Relaxed point defects in PCa2SSrI (P3m1)

Each is one defect in a periodic cell, named by the atoms that it adds and removes. Nearby atoms may have rearranged, and its site needn't be the most stable one. Unless it was free, the lattice is the bulk crystal's, which may come from another functional.

Rb in place of one Sr atom (Ca18I9P9RbS9Sr8, charge +1), loosely relaxed in r2SCAN:
54
Lattice="-12.9675 0 0 -6.4838 -11.2302 0 -6.4838 3.7434 10.9107" pbc="T T T"
P -17.274 -7.551 0.137
P -15.062 -3.72 0.137
Ca -10.684 -1.317 1.192
Ca -14.96 -8.736 1.379
Ca -12.873 -5.129 1.377
Ca -8.622 -4.992 1.433
Ca -6.466 -1.261 1.434
Ca -6.621 -8.85 1.451
Ca -10.773 -8.748 1.456
Ca -4.323 -4.985 1.528
Ca -2.125 -1.065 1.452
S -13.107 -9.973 3.344
S -8.808 -9.882 3.276
S -6.484 -6.267 3.342
S -10.881 -6.112 3.346
S -8.543 -2.555 3.268
S -4.294 -2.474 3.339
S -12.461 -1.599 3.324
S -15.125 -6.231 3.393
S -11.325 0.302 3.356
Sr -17.327 -7.524 4.727
Sr -8.71 -7.429 4.747
Sr -15.096 -3.672 4.716
Sr -4.4 0.031 4.748
Sr -12.968 -7.482 4.813
Sr -6.443 -3.764 4.783
Sr -10.73 -3.607 4.765
Sr -8.713 -0.136 4.767
Rb -13.354 0.222 5.582
I -15.192 -8.812 7.016
I -17.208 -5.03 6.997
I -12.939 -4.895 7.02
I -10.785 -8.748 7.085
I -8.675 -4.928 7.092
I -6.545 -1.255 7.089
I -19.416 -8.323 7.255
I -15.454 -1.486 7.262
I -10.718 -1.299 7.299
Ca -23.739 -6.203 9.549
Ca -19.39 -6.212 9.546
Ca -15.14 -6.229 9.483
Ca -17.28 -2.562 9.545
Ca -19.462 1.203 9.549
Ca -15.07 1.214 9.505
Ca -12.927 -2.551 9.629
Ca -21.66 -2.47 9.642
Ca -10.74 1.242 9.627
P -12.963 -7.484 10.7
P -21.551 -7.476 10.802
P -19.436 -3.749 10.813
P -17.266 -0.055 10.796
P -12.928 -0.019 10.833
P -17.266 -7.471 10.853
P -15.127 -3.766 10.854

Rb in place of one Sr atom (Ca48I24P24RbS24Sr23, charge -1), relaxed in r2SCAN:
144
Lattice="6.4838 11.2302 -10.9107 6.4838 11.2302 10.9107 12.9675 -7.4868 -10.9107" pbc="T T T"
S 17.156 5.068 -18.582
Sr 15.146 3.756 -17.053
Sr 17.287 7.464 -17.053
I 15.128 -1.266 -14.727
I 15.127 6.24 -14.709
I 21.628 9.991 -14.728
I 17.154 2.422 -14.601
I 19.447 6.393 -14.601
Ca 12.968 -2.491 -12.252
Ca 10.807 8.734 -12.253
Ca 21.608 12.474 -12.252
Ca 15.131 1.249 -12.234
Ca 12.968 4.989 -12.238
Ca 17.292 4.99 -12.242
Ca 15.131 8.735 -12.238
Ca 19.451 8.731 -12.234
P 15.124 -3.735 -10.974
P 8.653 7.484 -10.976
P 12.968 7.486 -10.952
P 10.812 11.223 -10.976
P 23.763 11.229 -10.974
P 12.964 0.002 -10.947
P 10.805 3.742 -10.949
P 15.125 3.747 -10.931
P 19.449 3.744 -10.936
P 17.285 7.487 -10.931
P 15.129 11.231 -10.949
P 19.447 11.231 -10.947
Ca 12.965 -5.015 -9.43
Ca 10.804 -1.258 -9.447
Ca 15.127 -1.259 -9.442
Ca 8.643 2.498 -9.441
Ca 12.963 2.494 -9.436
Ca 17.29 2.494 -9.432
Ca 10.799 6.244 -9.446
Ca 15.122 6.242 -9.434
Ca 19.452 6.239 -9.432
Ca 8.62 9.996 -9.429
Ca 12.959 9.986 -9.445
Ca 17.289 9.986 -9.436
Ca 21.621 9.989 -9.442
Ca 15.125 13.725 -9.441
Ca 19.458 13.732 -9.447
Ca 23.793 13.739 -9.43
S 6.485 8.584 -7.674
S 8.776 12.551 -7.674
S 8.641 -2.477 -7.559
S 12.965 -2.5 -7.567
S 10.81 1.245 -7.561
S 15.122 1.247 -7.557
S 8.66 4.978 -7.562
S 12.967 4.994 -7.557
S 17.289 4.991 -7.553
S 10.808 8.733 -7.568
S 15.125 8.733 -7.557
S 19.448 8.74 -7.556
S 12.986 12.47 -7.562
S 17.294 12.475 -7.561
S 21.615 12.481 -7.567
S 19.432 16.215 -7.559
Sr 8.646 0.007 -6.129
Sr 12.966 -0.013 -6.129
Sr 17.287 0.002 -6.13
Sr 10.811 3.739 -6.129
Sr 15.126 3.742 -6.132
Sr 6.484 3.755 -6.138
Sr 4.344 7.502 -6.143
Sr 8.627 7.497 -6.146
Sr 12.96 7.49 -6.127
Sr 17.289 7.489 -6.132
Sr 21.609 7.487 -6.13
Sr 10.787 11.24 -6.147
Sr 15.134 11.227 -6.129
Sr 19.461 11.237 -6.129
Sr 8.642 14.946 -6.144
Sr 12.957 14.966 -6.138
Sr 17.284 14.968 -6.129
Rb 6.484 11.229 -5.96
I 6.487 -1.25 -3.813
I 10.789 -1.226 -3.805
I 4.328 2.493 -3.814
I 8.642 2.503 -3.808
I 12.971 2.489 -3.811
I 17.292 2.498 -3.813
I 6.49 6.237 -3.801
I 10.818 6.214 -3.81
I 15.133 6.235 -3.816
I 19.45 6.235 -3.813
I 12.995 9.983 -3.81
I 17.297 9.981 -3.811
I 10.811 13.72 -3.802
I 15.121 13.723 -3.807
I 19.423 13.729 -3.805
I 12.971 17.465 -3.814
I 17.294 17.467 -3.814
I 8.786 9.901 -3.694
Ca 6.484 1.25 -1.336
Ca 10.806 1.249 -1.332
Ca 2.164 1.252 -1.338
Ca 4.32 4.998 -1.334
Ca 8.645 4.998 -1.327
Ca 12.963 4.995 -1.338
Ca 17.284 4.994 -1.338
Ca 6.482 8.74 -1.333
Ca 10.8 8.738 -1.321
Ca 15.123 8.736 -1.338
Ca 8.639 12.476 -1.333
Ca 12.961 12.474 -1.327
Ca 17.289 12.477 -1.332
Ca 10.799 16.219 -1.334
Ca 15.127 16.219 -1.336
Ca 12.965 19.96 -1.338
P 15.12 3.736 -0.066
P 19.449 3.744 -0.067
P 17.291 7.497 -0.067
P 6.484 3.746 -0.043
P 10.804 3.744 -0.039
P 4.324 7.486 -0.024
P 8.64 7.485 -0.019
P 12.965 7.488 -0.038
P 10.805 11.235 -0.019
P 15.127 11.231 -0.039
P 8.646 14.971 -0.023
P 12.965 14.971 -0.044
Ca 4.306 2.488 1.468
Ca 6.477 6.234 1.476
Ca 10.811 6.235 1.474
Ca 15.143 6.23 1.467
Ca 8.643 9.983 1.478
Ca 12.973 9.979 1.473
Ca 10.807 13.733 1.476
Ca 12.965 17.486 1.468
S 4.322 5.004 3.353
S 8.639 4.984 3.353
S 6.485 8.738 3.357
S 10.809 8.732 3.355
S 8.642 12.474 3.357
S 12.97 12.485 3.352
S 10.794 16.214 3.353
Sr 8.646 7.481 4.776
Sr 12.975 7.482 4.774
Sr 6.482 11.23 4.785
Sr 10.811 11.231 4.776
I 8.652 9.978 7.091
